Relaxed structures from a DFT study of an O dangling bond (backed by two Hf) near the interface of amorphous HfO2 on monolayer WS2

They can include metastable forms and reference structures, such as a clean host or a free molecule. Learned potentials proposed many of the starting structures, and made any amorphous part.

A periodic cell (H7Hf46O96S32W16, charge -1), relaxed in r2SCAN+rVV10:
197
Lattice="12.6808 0 0 0 10.9819 0 0 0 19.6542" pbc="T T T"
S 1.407 1.413 1.533
S 4.558 1.418 1.55
S 7.721 1.409 1.521
S 10.913 1.413 1.533
S 9.329 4.14 1.521
S 12.509 4.145 1.524
S 6.139 4.156 1.534
S 1.413 6.897 1.523
S 7.723 6.907 1.516
S 10.912 6.889 1.493
S 2.999 9.662 1.534
S 9.323 9.668 1.518
S 12.513 9.651 1.492
S 2.983 4.155 1.566
S 4.551 6.92 1.565
S 6.148 9.659 1.558
W 10.917 8.73 3.048
W 2.977 0.5 3.113
W 6.148 0.503 3.112
W 9.314 0.495 3.085
W 12.499 0.483 3.081
W 1.396 3.235 3.117
W 4.571 3.243 3.119
W 7.736 3.242 3.082
W 10.916 3.246 3.094
W 2.983 5.99 3.118
W 6.153 5.992 3.096
W 9.318 5.985 3.062
W 12.5 5.985 3.076
W 1.405 8.729 3.076
W 4.569 8.742 3.119
W 7.744 8.735 3.09
S 10.895 1.398 4.641
S 9.322 4.166 4.644
S 7.75 6.905 4.646
S 10.895 6.903 4.608
S 9.342 9.633 4.634
S 12.496 9.623 4.618
S 1.369 1.393 4.66
S 4.563 1.412 4.684
S 7.74 1.419 4.662
S 2.988 4.159 4.689
S 6.169 4.165 4.661
S 12.489 4.173 4.661
S 1.39 6.908 4.659
S 4.58 6.905 4.676
S 2.97 9.644 4.67
S 6.169 9.649 4.679
H 11.225 7.412 7.037
O 2.446 2 7.219
H 9 3.402 7.184
O 12.03 2.581 7.315
O 12.002 10.647 7.273
O 12.123 7.473 7.386
O 9.235 10.773 7.393
H 6.269 5.427 7.455
Hf 10.712 1.092 7.555
O 1.565 4.737 7.617
O 6.666 6.307 7.576
O 3.604 6.611 7.605
O 5.302 3.869 7.767
O 4.285 9.767 7.838
O 8.891 2.839 7.969
O 1.9 9.736 8.014
Hf 3.065 0.499 8.337
O 5.127 1.088 8.264
Hf 0.99 2.823 8.318
Hf 3.567 4.717 8.254
O 11.007 4.954 8.39
Hf 12.634 9.249 8.44
O 7.491 8.958 8.483
Hf 0.09 5.794 8.589
Hf 6.561 2.589 8.661
Hf 3.244 8.184 8.67
Hf 5.946 10.207 8.86
O 1.286 7.474 9.092
O 7.456 0.683 9.241
O 1.03 1.104 9.318
Hf 7.17 7.052 9.29
Hf 9.093 10.084 9.255
O 9.076 6.394 9.414
O 10.682 8.806 9.398
O 10.552 0.686 9.486
O 2.992 3.179 9.566
O 7.417 4.398 9.585
Hf 9.561 4.368 9.626
O 5.243 8.05 9.615
O 0.63 4.229 9.959
O 3.627 5.575 10.129
O 3.139 0.161 10.342
O 0.425 9.668 10.395
O 5.917 2.528 10.53
O 12.15 6.518 10.451
O 11.1 3.18 10.606
O 3.024 8.267 10.82
O 8.388 8.488 10.842
O 5.761 10.562 10.799
Hf 10.163 7.35 10.917
O 8.541 2.645 11.009
O 6.471 6.219 11.125
Hf 1.132 0.498 11.207
Hf 0.856 7.886 11.206
Hf 10.285 1.537 11.323
Hf 4.578 6.912 11.341
O 8.843 10.907 11.28
Hf 7.092 1.055 11.418
Hf 2.83 4.003 11.394
O 10.212 5.332 11.398
Hf 6.79 4.156 11.561
Hf 12.146 4.667 11.646
Hf 4.004 10.149 11.862
O 1.463 5.494 11.976
O 1.744 2.299 12.097
O 11.598 8.235 12.134
O 12.019 0.755 12.24
O 4.807 4.316 12.243
O 5.224 8.577 12.494
O 2.05 10.243 12.524
Hf 8.227 9.29 12.725
O 6.814 2.438 13.041
O 8.153 4.68 13.043
O 9.24 7.393 13.003
O 4.489 0.585 13.086
O 1.467 7.894 13.075
O 3.723 6.564 13.207
O 7.114 10.878 13.183
O 9.767 1.686 13.313
O 12.274 3.591 13.389
O 9.918 9.828 13.52
O 2.731 4.037 13.667
O 12.163 6.161 13.693
Hf 1.749 6.076 14.018
Hf 1.294 2.597 14.149
Hf 11.016 7.944 14.057
Hf 11.136 0.355 14.158
O 5.991 5.96 14.215
Hf 8.506 3.021 14.283
Hf 5.869 0.889 14.443
Hf 4.59 4.486 14.432
Hf 8.03 6.29 14.4
Hf 5.022 7.775 14.354
O 7.17 8.321 14.408
Hf 1.579 9.456 14.41
O 12.217 9.582 14.575
O 1.69 0.546 14.692
O 3.532 9.094 14.868
O 4.765 2.523 15.121
Hf 11.534 4.785 15.199
O 9.972 6.184 15.152
O 0.909 4.562 15.347
O 12.415 1.764 15.366
O 1.344 7.532 15.418
O 7.499 1.797 15.543
O 10.156 3.274 15.476
O 7.798 4.535 15.525
O 3.383 5.784 15.518
O 5.694 10.292 15.672
O 10.149 0.544 15.839
O 9.883 8.726 15.904
O 2.249 2.604 16.119
O 5.229 7.798 16.388
O 11.96 6.538 16.463
O 7.83 6.935 16.493
O 5.27 4.504 16.617
Hf 7.071 8.9 16.598
Hf 1.266 0.728 16.735
O 1.622 9.677 16.678
Hf 3.88 9.511 16.87
Hf 11.199 2.093 17.056
Hf 4.22 2.478 17.093
Hf 10.14 7.122 17.125
O 11.803 4.084 17.186
O 8.052 10.534 17.199
O 3.331 0.539 17.306
Hf 1.209 3.99 17.311
Hf 7.178 5.075 17.338
Hf 0.804 7.729 17.279
O 12.047 0.133 17.431
Hf 10.233 10.188 17.385
Hf 7.729 1.568 17.508
Hf 3.785 5.985 17.471
O 3.05 7.914 17.829
O 5.783 1.583 17.92
O 1.607 5.924 17.888
O 0.537 2.219 18.034
O 11.575 8.477 17.955
O 3.233 3.996 18.075
O 9.723 1.288 18.22
O 7.809 3.447 18.163
O 5.637 9.441 18.161
O 9.147 5.669 18.251
O 8.923 8.511 18.284
O 5.656 6.096 18.538
H 5.834 10.308 18.547
H 9.523 4.879 18.656
H 5.817 6.911 19.03
H 8.797 8.326 19.22

A periodic cell (H7Hf46O96S32W16, net moment 1 μB), relaxed in r2SCAN+rVV10:
197
Lattice="12.6808 0 0 0 10.9819 0 0 0 19.6542" pbc="T T T"
S 1.361 1.499 1.544
S 7.684 1.495 1.536
S 6.102 4.239 1.543
S 9.289 4.225 1.542
S 12.462 4.229 1.541
S 1.367 6.98 1.528
S 7.687 6.994 1.53
S 10.869 6.976 1.512
S 2.957 9.747 1.536
S 12.466 9.74 1.506
S 9.283 9.754 1.535
S 4.518 1.503 1.553
S 10.87 1.501 1.554
S 2.94 4.239 1.569
S 4.514 7.003 1.563
S 6.112 9.747 1.566
W 2.936 0.587 3.117
W 6.105 0.589 3.119
W 9.271 0.582 3.103
W 12.457 0.57 3.098
W 1.355 3.322 3.126
W 4.528 3.328 3.122
W 7.693 3.328 3.097
W 10.873 3.332 3.116
W 2.943 6.075 3.119
W 6.111 6.077 3.103
W 9.276 6.071 3.081
W 12.458 6.07 3.09
W 1.365 8.815 3.079
W 4.529 8.827 3.119
W 7.703 8.823 3.105
W 10.878 8.818 3.069
S 10.855 6.987 4.624
S 12.467 9.707 4.629
S 1.335 1.48 4.67
S 4.52 1.499 4.688
S 7.69 1.506 4.675
S 10.851 1.483 4.665
S 2.949 4.246 4.693
S 6.121 4.252 4.668
S 9.276 4.252 4.664
S 12.452 4.258 4.676
S 1.354 6.994 4.664
S 4.536 6.992 4.678
S 7.704 6.991 4.658
S 2.932 9.729 4.67
S 6.121 9.735 4.686
S 9.302 9.721 4.652
H 11.213 7.422 7.005
O 2.481 2.032 7.249
H 9.013 3.405 7.174
O 11.701 10.567 7.273
O 12.04 2.538 7.351
H 6.259 5.386 7.427
O 12.095 7.483 7.394
O 9.024 10.836 7.366
Hf 10.654 1.199 7.59
O 1.559 4.736 7.63
O 6.678 6.255 7.552
O 3.606 6.585 7.641
O 5.296 3.839 7.787
O 4.269 9.754 7.816
O 8.926 2.793 7.926
O 1.853 9.758 7.955
Hf 3.075 0.492 8.32
O 5.148 1.053 8.26
Hf 3.561 4.69 8.277
Hf 1.013 2.824 8.364
O 10.981 4.941 8.366
Hf 12.608 9.261 8.419
O 7.544 8.905 8.507
Hf 6.559 2.558 8.646
Hf 0.068 5.788 8.583
Hf 3.214 8.187 8.638
Hf 5.962 10.151 8.819
O 1.259 7.486 9.07
O 7.514 0.623 9.159
O 1.006 1.068 9.299
Hf 7.172 6.983 9.269
O 9.087 6.387 9.449
O 10.684 8.792 9.436
Hf 9.085 10.002 9.402
O 10.475 0.671 9.482
O 2.955 3.162 9.598
O 7.441 4.371 9.567
Hf 9.576 4.362 9.64
O 5.263 8.046 9.573
O 0.567 4.224 9.922
O 3.678 5.517 10.164
O 3.145 0.154 10.318
O 0.415 9.668 10.374
O 5.936 2.487 10.516
O 12.16 6.504 10.466
O 11.098 3.151 10.602
O 3.029 8.261 10.768
O 5.792 10.543 10.753
O 8.423 8.493 10.874
O 8.535 2.61 11.01
Hf 10.184 7.309 10.97
O 6.466 6.186 11.11
Hf 1.146 0.489 11.202
Hf 0.851 7.899 11.192
Hf 10.295 1.526 11.344
Hf 4.587 6.941 11.305
O 8.844 10.887 11.308
Hf 7.092 1.034 11.444
O 10.228 5.295 11.41
Hf 2.916 3.965 11.455
Hf 6.815 4.125 11.566
Hf 12.175 4.637 11.657
Hf 4.03 10.162 11.847
O 1.493 5.407 11.979
O 1.767 2.273 12.103
O 12.03 0.727 12.229
O 11.616 8.228 12.152
O 4.861 4.207 12.291
O 5.219 8.575 12.491
O 2.072 10.216 12.499
Hf 8.243 9.259 12.777
O 4.54 0.605 13.039
O 6.845 2.398 13.045
O 8.168 4.647 13.046
O 9.265 7.357 13.016
O 1.498 7.859 13.047
O 3.745 6.521 13.152
O 7.12 10.844 13.194
O 9.781 1.659 13.32
O 12.285 3.546 13.389
O 9.937 9.8 13.54
O 2.768 3.997 13.695
O 12.178 6.121 13.665
Hf 1.778 6.046 14.006
Hf 11.047 7.909 14.088
Hf 11.162 0.33 14.169
Hf 1.315 2.567 14.157
O 6.009 5.927 14.21
Hf 8.523 2.993 14.302
Hf 5.019 7.726 14.345
Hf 8.042 6.257 14.413
O 7.174 8.287 14.409
Hf 1.603 9.427 14.395
Hf 5.885 0.863 14.463
Hf 4.628 4.442 14.46
O 12.242 9.557 14.576
O 1.707 0.519 14.682
O 3.554 9.077 14.855
O 4.779 2.478 15.147
Hf 11.553 4.753 15.189
O 9.982 6.139 15.156
O 0.931 4.539 15.34
O 12.432 1.733 15.371
O 1.369 7.509 15.393
O 10.173 3.242 15.48
O 7.799 4.503 15.532
O 3.428 5.798 15.491
O 7.511 1.762 15.551
O 5.703 10.275 15.688
O 10.167 0.514 15.841
O 9.906 8.688 15.905
O 2.259 2.572 16.125
O 11.976 6.541 16.409
O 5.237 7.771 16.375
O 7.843 6.907 16.497
O 5.28 4.479 16.619
Hf 7.076 8.867 16.609
Hf 1.275 0.699 16.734
O 1.64 9.649 16.66
Hf 3.893 9.486 16.867
Hf 11.212 2.068 17.063
Hf 4.228 2.44 17.116
Hf 10.161 7.088 17.131
O 11.817 4.072 17.179
O 8.067 10.498 17.194
O 3.338 0.51 17.316
Hf 1.22 3.964 17.31
Hf 0.822 7.71 17.261
O 12.063 0.101 17.432
Hf 7.19 5.048 17.352
Hf 10.249 10.157 17.39
Hf 7.739 1.533 17.523
Hf 3.798 5.967 17.463
O 3.062 7.891 17.822
O 5.796 1.554 17.938
O 1.618 5.904 17.866
O 0.538 2.195 18.03
O 11.6 8.438 17.955
O 3.241 3.977 18.071
O 9.737 1.252 18.222
O 7.827 3.416 18.161
O 5.649 9.388 18.168
O 9.156 5.644 18.257
O 8.954 8.485 18.292
O 5.659 6.073 18.539
H 5.85 10.239 18.585
H 9.529 4.857 18.672
H 5.816 6.878 19.05
H 8.831 8.286 19.226

A periodic cell (H7Hf46O96S32W16, net moment 1 μB), relaxed in r2SCAN+rVV10:
197
Lattice="12.6808 0 0 0 10.9819 0 0 0 19.6542" pbc="T T T"
S 7.693 1.407 1.544
S 9.297 4.139 1.542
S 12.479 4.142 1.547
S 1.383 6.891 1.549
S 7.696 6.906 1.538
S 10.881 6.889 1.52
S 12.48 9.645 1.518
S 9.293 9.664 1.543
S 1.377 1.409 1.554
S 4.53 1.413 1.57
S 10.882 1.409 1.555
S 2.953 4.151 1.585
S 6.111 4.154 1.552
S 4.524 6.912 1.582
S 2.968 9.655 1.56
S 6.118 9.654 1.58
W 2.946 0.499 3.134
W 6.118 0.5 3.131
W 9.283 0.492 3.106
W 12.468 0.48 3.101
W 1.367 3.23 3.136
W 4.541 3.239 3.135
W 7.704 3.241 3.1
W 10.885 3.244 3.111
W 2.955 5.985 3.137
W 6.124 5.989 3.113
W 9.286 5.983 3.083
W 12.466 5.98 3.097
W 1.373 8.723 3.099
W 4.539 8.735 3.138
W 7.714 8.735 3.112
W 10.885 8.73 3.075
S 10.864 6.898 4.628
S 12.465 9.623 4.635
S 1.343 1.392 4.677
S 4.535 1.41 4.699
S 7.71 1.417 4.678
S 10.867 1.398 4.655
S 2.959 4.152 4.702
S 6.138 4.163 4.675
S 9.292 4.163 4.66
S 12.458 4.166 4.676
S 1.361 6.899 4.675
S 4.552 6.899 4.691
S 7.72 6.902 4.663
S 2.942 9.639 4.685
S 6.138 9.646 4.695
S 9.309 9.637 4.656
H 11.17 7.418 7.122
O 2.449 2 7.193
H 9.037 3.406 7.191
O 12.042 2.578 7.277
O 12.001 10.652 7.253
O 12.1 7.48 7.374
O 9.245 10.778 7.382
H 6.278 5.423 7.461
Hf 10.715 1.102 7.575
O 1.573 4.743 7.598
O 6.681 6.305 7.558
O 3.609 6.615 7.594
O 5.305 3.871 7.757
O 4.289 9.774 7.82
O 8.921 2.826 7.963
O 1.903 9.745 7.991
Hf 3.07 0.505 8.329
O 5.131 1.091 8.252
Hf 0.993 2.829 8.305
Hf 3.574 4.721 8.256
O 11.005 4.958 8.366
Hf 12.636 9.256 8.429
O 7.5 8.96 8.468
Hf 0.092 5.797 8.579
Hf 6.566 2.588 8.66
Hf 3.247 8.193 8.655
Hf 5.951 10.207 8.852
O 1.287 7.484 9.069
O 7.462 0.684 9.232
O 1.031 1.11 9.302
Hf 7.179 7.053 9.28
Hf 9.096 10.077 9.258
O 9.084 6.396 9.407
O 10.687 8.804 9.385
O 10.562 0.673 9.492
O 2.985 3.178 9.553
O 7.429 4.394 9.572
Hf 9.572 4.37 9.62
O 5.253 8.058 9.598
O 0.611 4.231 9.924
O 3.648 5.565 10.129
O 3.142 0.164 10.331
O 12.163 6.52 10.445
O 0.429 9.676 10.38
O 5.921 2.53 10.525
O 11.104 3.174 10.595
O 3.029 8.269 10.799
O 8.397 8.491 10.83
O 5.765 10.565 10.79
Hf 10.173 7.348 10.914
O 8.545 2.645 11.008
O 6.476 6.218 11.111
Hf 1.136 0.504 11.196
Hf 0.862 7.896 11.193
Hf 10.29 1.537 11.327
Hf 4.586 6.927 11.327
O 8.848 10.906 11.275
Hf 7.096 1.055 11.416
Hf 2.866 3.991 11.403
O 10.224 5.33 11.388
Hf 6.805 4.157 11.557
Hf 12.16 4.661 11.636
Hf 4.01 10.16 11.858
O 1.481 5.466 11.963
O 1.755 2.3 12.088
O 11.607 8.24 12.126
O 12.027 0.756 12.238
O 4.828 4.296 12.25
O 5.225 8.582 12.487
O 2.052 10.243 12.511
Hf 8.238 9.29 12.72
O 6.827 2.436 13.039
O 8.163 4.681 13.042
O 9.25 7.392 12.995
O 4.498 0.598 13.076
O 1.48 7.888 13.058
O 3.736 6.558 13.191
O 7.12 10.874 13.177
O 9.775 1.685 13.314
O 12.283 3.585 13.381
O 9.927 9.828 13.52
O 2.749 4.028 13.666
O 12.175 6.157 13.676
Hf 1.763 6.071 14.004
Hf 11.03 7.942 14.049
Hf 1.306 2.593 14.143
Hf 11.147 0.353 14.158
O 6.003 5.957 14.215
Hf 8.518 3.023 14.283
Hf 5.029 7.769 14.345
Hf 5.88 0.893 14.437
Hf 4.606 4.479 14.432
Hf 8.04 6.291 14.398
O 7.178 8.322 14.401
Hf 1.59 9.453 14.398
O 12.229 9.579 14.571
O 1.702 0.544 14.687
O 3.547 9.098 14.857
O 4.781 2.522 15.131
O 9.982 6.185 15.146
Hf 11.547 4.784 15.186
O 0.921 4.559 15.337
O 12.428 1.762 15.367
O 1.366 7.529 15.404
O 7.509 1.797 15.542
O 10.168 3.275 15.475
O 7.81 4.537 15.529
O 3.399 5.784 15.51
O 5.707 10.302 15.676
O 10.161 0.546 15.842
O 9.893 8.729 15.906
O 2.263 2.602 16.117
O 11.973 6.545 16.442
O 5.241 7.801 16.381
O 7.842 6.941 16.495
O 5.282 4.507 16.629
Hf 7.082 8.908 16.584
Hf 1.277 0.727 16.73
O 1.636 9.675 16.668
Hf 3.891 9.511 16.862
Hf 11.211 2.096 17.053
Hf 4.232 2.474 17.099
Hf 10.155 7.12 17.118
O 11.816 4.089 17.181
O 8.065 10.534 17.212
O 3.342 0.538 17.312
Hf 1.221 3.99 17.302
Hf 7.186 5.082 17.338
Hf 0.818 7.728 17.262
O 12.06 0.134 17.436
Hf 10.248 10.186 17.383
Hf 7.742 1.573 17.504
Hf 3.797 5.984 17.464
O 3.065 7.915 17.83
O 5.798 1.582 17.935
O 1.618 5.924 17.886
O 0.55 2.222 18.036
O 11.597 8.47 17.956
O 3.244 3.995 18.082
O 9.735 1.297 18.227
O 7.813 3.453 18.173
O 5.651 9.439 18.163
O 9.164 5.673 18.26
O 8.954 8.51 18.296
O 5.664 6.124 18.549
H 5.851 10.317 18.523
H 9.543 4.859 18.611
H 5.821 6.995 18.936
H 8.835 8.295 19.225

A periodic cell (H7Hf46O96S32W16, charge +1), relaxed in r2SCAN+rVV10:
197
Lattice="12.6808 0 0 0 10.9819 0 0 0 19.6542" pbc="T T T"
S 10.852 6.906 1.549
S 12.449 9.657 1.546
S 1.348 1.422 1.576
S 4.502 1.426 1.591
S 7.666 1.422 1.569
S 10.853 1.422 1.579
S 2.925 4.164 1.606
S 6.083 4.169 1.572
S 9.267 4.155 1.567
S 12.451 4.156 1.572
S 1.353 6.903 1.575
S 4.498 6.924 1.601
S 7.669 6.921 1.563
S 2.938 9.667 1.586
S 6.091 9.667 1.604
S 9.264 9.677 1.569
W 9.255 0.506 3.129
W 12.44 0.495 3.125
W 7.673 3.256 3.121
W 10.856 3.258 3.132
W 6.097 6.003 3.134
W 9.257 5.996 3.107
W 12.435 5.993 3.123
W 1.344 8.735 3.124
W 10.856 8.746 3.106
W 7.686 8.751 3.138
W 2.917 0.514 3.156
W 6.09 0.514 3.152
W 1.34 3.242 3.159
W 4.513 3.252 3.154
W 2.928 5.998 3.158
W 4.51 8.746 3.159
S 1.32 1.408 4.697
S 4.507 1.426 4.717
S 7.681 1.432 4.698
S 10.841 1.413 4.673
S 2.933 4.164 4.718
S 6.109 4.177 4.694
S 9.263 4.175 4.681
S 12.43 4.175 4.696
S 1.334 6.91 4.695
S 4.526 6.911 4.71
S 7.69 6.914 4.684
S 10.835 6.909 4.651
S 12.439 9.639 4.656
S 2.917 9.652 4.702
S 6.107 9.662 4.714
S 9.278 9.657 4.681
O 2.446 2.009 7.179
H 9.058 3.413 7.199
H 11.133 7.427 7.173
O 11.987 10.664 7.238
O 12.032 2.588 7.271
O 12.077 7.491 7.365
O 9.239 10.783 7.371
H 6.282 5.419 7.465
O 6.691 6.3 7.545
Hf 10.7 1.117 7.588
O 1.571 4.75 7.588
O 3.609 6.618 7.592
O 5.304 3.872 7.756
O 4.287 9.782 7.808
O 8.94 2.815 7.956
O 1.899 9.758 7.972
O 5.131 1.094 8.245
Hf 3.07 0.512 8.326
Hf 0.989 2.839 8.312
Hf 3.574 4.722 8.262
O 10.992 4.969 8.344
Hf 12.632 9.267 8.42
O 7.505 8.961 8.46
Hf 0.089 5.806 8.573
Hf 3.242 8.204 8.643
Hf 6.567 2.586 8.662
Hf 5.951 10.206 8.846
O 1.278 7.497 9.049
O 7.465 0.682 9.225
O 1.026 1.113 9.292
Hf 7.184 7.051 9.274
Hf 9.094 10.066 9.273
O 9.089 6.397 9.405
O 10.688 8.804 9.378
O 10.557 0.664 9.493
O 2.967 3.176 9.545
O 7.437 4.389 9.564
Hf 9.573 4.369 9.623
O 5.257 8.064 9.582
O 0.58 4.237 9.894
O 3.667 5.547 10.136
O 3.141 0.166 10.323
O 12.172 6.522 10.444
O 0.425 9.685 10.367
O 5.921 2.53 10.524
O 11.102 3.169 10.588
O 3.028 8.269 10.779
O 8.405 8.494 10.823
O 5.765 10.566 10.781
Hf 10.181 7.345 10.918
O 8.545 2.644 11.007
O 6.476 6.216 11.101
Hf 1.136 0.508 11.192
Hf 0.861 7.911 11.184
Hf 10.291 1.536 11.334
Hf 4.589 6.94 11.315
O 8.849 10.905 11.274
Hf 7.095 1.054 11.418
Hf 2.901 3.976 11.421
O 10.231 5.328 11.383
Hf 6.815 4.155 11.559
Hf 12.169 4.656 11.635
Hf 4.014 10.17 11.859
O 1.496 5.429 11.957
O 1.764 2.297 12.084
O 11.611 8.246 12.123
O 12.03 0.753 12.237
O 4.847 4.274 12.265
O 5.222 8.586 12.483
O 2.051 10.237 12.498
Hf 8.244 9.287 12.723
O 6.837 2.431 13.04
O 8.17 4.679 13.044
O 9.256 7.389 12.99
O 1.488 7.877 13.045
O 4.505 0.61 13.068
O 3.744 6.55 13.175
O 7.119 10.867 13.173
O 9.779 1.681 13.316
O 12.287 3.575 13.377
O 9.931 9.825 13.525
O 2.766 4.016 13.671
O 12.18 6.148 13.659
Hf 1.775 6.063 13.994
Hf 11.039 7.937 14.05
Hf 1.313 2.587 14.143
Hf 11.153 0.35 14.162
O 6.01 5.953 14.217
Hf 8.524 3.021 14.288
Hf 5.031 7.76 14.34
Hf 5.887 0.892 14.438
Hf 4.621 4.47 14.442
Hf 8.046 6.289 14.4
O 7.181 8.319 14.398
Hf 1.597 9.447 14.391
O 12.236 9.575 14.569
O 1.708 0.539 14.683
O 3.556 9.1 14.849
O 4.792 2.515 15.144
O 9.988 6.181 15.143
Hf 11.555 4.78 15.178
O 0.929 4.555 15.329
O 12.436 1.757 15.37
O 1.38 7.523 15.392
O 7.514 1.793 15.544
O 10.175 3.271 15.476
O 7.815 4.536 15.535
O 3.411 5.784 15.504
O 5.713 10.305 15.681
O 10.166 0.545 15.848
O 9.905 8.727 15.91
O 2.27 2.596 16.119
O 11.982 6.551 16.42
O 5.246 7.8 16.377
O 7.849 6.944 16.501
O 5.288 4.507 16.638
Hf 7.085 8.91 16.58
Hf 1.284 0.721 16.728
O 1.645 9.67 16.66
Hf 3.895 9.507 16.857
Hf 11.22 2.095 17.055
Hf 4.238 2.464 17.109
Hf 10.165 7.115 17.116
O 11.824 4.092 17.177
O 8.073 10.528 17.223
O 3.347 0.533 17.319
Hf 1.228 3.986 17.297
Hf 7.19 5.083 17.342
Hf 0.829 7.725 17.252
O 12.068 0.129 17.441
Hf 10.258 10.181 17.386
Hf 7.749 1.571 17.506
Hf 3.803 5.98 17.462
O 3.072 7.912 17.832
O 1.624 5.921 17.883
O 5.808 1.577 17.95
O 0.554 2.221 18.038
O 11.614 8.459 17.96
O 3.249 3.99 18.089
O 9.742 1.298 18.236
O 7.815 3.454 18.182
O 5.657 9.436 18.167
O 9.173 5.674 18.272
O 8.981 8.508 18.311
H 5.858 10.322 18.509
H 9.551 4.847 18.591
O 5.665 6.135 18.562
H 5.819 7.027 18.9
H 8.87 8.267 19.234

A periodic cell (H7Hf46O96S32W16, net moment 1 μB), relaxed in HSE06+D3(BJ):
197
Lattice="12.6808 0 0 0 10.9819 0 0 0 19.6542" pbc="T T T"
S 1.326 1.492 1.55
S 7.655 1.49 1.549
S 12.426 4.225 1.549
S 1.332 6.974 1.534
S 7.657 6.988 1.542
S 10.835 6.971 1.528
S 2.924 9.741 1.539
S 12.43 9.736 1.517
S 4.488 1.496 1.556
S 10.836 1.497 1.568
S 2.907 4.232 1.569
S 6.074 4.233 1.553
S 9.257 4.222 1.556
S 4.485 6.996 1.567
S 6.081 9.739 1.569
S 9.249 9.748 1.552
W 2.905 0.58 3.106
W 6.073 0.582 3.111
W 9.24 0.577 3.104
W 12.427 0.566 3.095
W 1.323 3.316 3.115
W 4.495 3.321 3.111
W 7.662 3.322 3.096
W 10.841 3.328 3.114
W 2.91 6.068 3.106
W 6.079 6.071 3.099
W 9.243 6.066 3.084
W 12.427 6.065 3.085
W 1.332 8.81 3.071
W 4.496 8.821 3.108
W 7.668 8.815 3.102
W 10.846 8.813 3.068
S 1.309 1.477 4.649
S 10.823 1.479 4.649
S 6.084 4.245 4.649
S 1.326 6.989 4.64
S 7.668 6.985 4.644
S 10.826 6.983 4.612
S 2.899 9.724 4.645
S 9.268 9.713 4.636
S 12.437 9.703 4.613
S 4.487 1.492 4.663
S 7.655 1.498 4.657
S 2.916 4.24 4.664
S 9.244 4.246 4.651
S 12.424 4.253 4.656
S 4.499 6.986 4.654
S 6.085 9.729 4.664
H 11.254 7.424 6.946
H 9.012 3.402 7.158
O 2.478 2.029 7.251
O 11.691 10.575 7.274
O 12.045 2.541 7.357
H 6.272 5.395 7.449
O 12.111 7.493 7.376
O 9.023 10.838 7.352
Hf 10.665 1.212 7.587
O 1.567 4.746 7.641
O 6.704 6.254 7.564
O 3.602 6.593 7.666
O 5.298 3.855 7.813
O 4.266 9.768 7.829
O 8.936 2.795 7.909
O 1.85 9.767 7.949
Hf 3.067 0.497 8.323
O 5.147 1.062 8.265
Hf 3.566 4.703 8.304
Hf 1.022 2.837 8.363
O 10.974 4.973 8.36
Hf 12.603 9.269 8.411
O 7.543 8.928 8.521
Hf 0.067 5.799 8.584
Hf 3.205 8.205 8.635
Hf 6.556 2.565 8.659
Hf 5.958 10.172 8.828
O 1.248 7.507 9.071
O 7.509 0.629 9.176
O 1.023 1.085 9.305
Hf 7.176 7.007 9.27
O 10.684 8.797 9.433
Hf 9.088 10.011 9.415
O 10.46 0.683 9.476
O 9.077 6.393 9.466
O 2.937 3.184 9.61
O 7.464 4.345 9.578
Hf 9.588 4.376 9.637
O 5.267 8.054 9.572
O 0.531 4.231 9.902
O 3.696 5.503 10.195
O 3.146 0.154 10.323
O 0.413 9.687 10.365
O 5.944 2.492 10.529
O 12.178 6.514 10.474
O 11.084 3.16 10.611
O 3.031 8.261 10.752
O 5.788 10.544 10.76
O 8.441 8.503 10.883
O 8.534 2.602 11.037
Hf 10.196 7.313 10.968
O 6.461 6.179 11.092
Hf 1.156 0.497 11.202
Hf 0.853 7.926 11.189
Hf 10.294 1.531 11.348
Hf 4.593 6.957 11.296
O 8.851 10.89 11.315
Hf 7.094 1.033 11.448
O 10.244 5.307 11.403
Hf 2.952 3.954 11.486
Hf 6.832 4.121 11.576
Hf 12.186 4.64 11.655
Hf 4.035 10.175 11.856
O 1.505 5.365 11.988
O 1.789 2.267 12.115
O 11.624 8.232 12.148
O 12.035 0.738 12.222
O 4.889 4.185 12.319
O 5.2 8.574 12.497
O 2.073 10.208 12.491
Hf 8.263 9.264 12.786
O 4.557 0.613 13.04
O 9.276 7.365 13.02
O 1.518 7.848 13.036
O 6.864 2.391 13.057
O 8.176 4.649 13.059
O 3.764 6.502 13.144
O 7.124 10.837 13.189
O 9.799 1.662 13.324
O 12.304 3.553 13.389
O 9.952 9.802 13.545
O 2.789 3.991 13.707
O 12.192 6.125 13.674
Hf 1.789 6.041 14
Hf 11.058 7.918 14.082
Hf 11.18 0.334 14.162
Hf 1.325 2.568 14.159
O 6.026 5.93 14.218
Hf 8.542 2.996 14.308
Hf 5.02 7.714 14.342
Hf 8.059 6.262 14.426
O 7.181 8.287 14.406
Hf 1.613 9.418 14.39
Hf 5.903 0.872 14.459
Hf 4.645 4.446 14.468
O 12.258 9.562 14.551
O 1.71 0.51 14.681
O 3.564 9.071 14.852
O 4.798 2.478 15.159
Hf 11.573 4.758 15.194
O 10.005 6.156 15.162
O 0.948 4.53 15.338
O 12.447 1.731 15.366
O 1.357 7.508 15.382
O 10.193 3.25 15.473
O 7.823 4.514 15.539
O 3.445 5.811 15.485
O 7.529 1.764 15.554
O 5.712 10.281 15.683
O 10.191 0.512 15.837
O 9.966 8.683 15.908
O 2.269 2.56 16.123
O 5.24 7.782 16.372
O 11.998 6.501 16.452
O 7.853 6.926 16.508
O 5.293 4.49 16.616
Hf 7.06 8.88 16.601
Hf 1.292 0.692 16.729
O 1.658 9.642 16.652
Hf 3.894 9.477 16.863
Hf 11.232 2.058 17.057
Hf 4.241 2.424 17.12
Hf 10.194 7.093 17.143
O 11.839 4.047 17.174
O 8.083 10.485 17.192
O 3.347 0.504 17.317
Hf 1.235 3.951 17.308
Hf 0.845 7.693 17.26
O 12.08 0.102 17.431
Hf 7.208 5.052 17.357
Hf 10.274 10.156 17.383
Hf 7.755 1.526 17.524
Hf 3.808 5.955 17.463
O 3.066 7.881 17.817
O 5.812 1.547 17.939
O 1.647 5.887 17.866
O 0.56 2.182 18.025
O 11.648 8.43 17.953
O 3.257 3.963 18.061
O 9.75 1.246 18.211
O 7.83 3.411 18.152
O 5.647 9.41 18.161
O 9.171 5.641 18.253
O 9.032 8.498 18.315
O 5.665 6.055 18.544
H 5.835 10.271 18.552
H 9.538 4.86 18.672
H 5.819 6.817 19.108
H 8.937 8.342 19.255
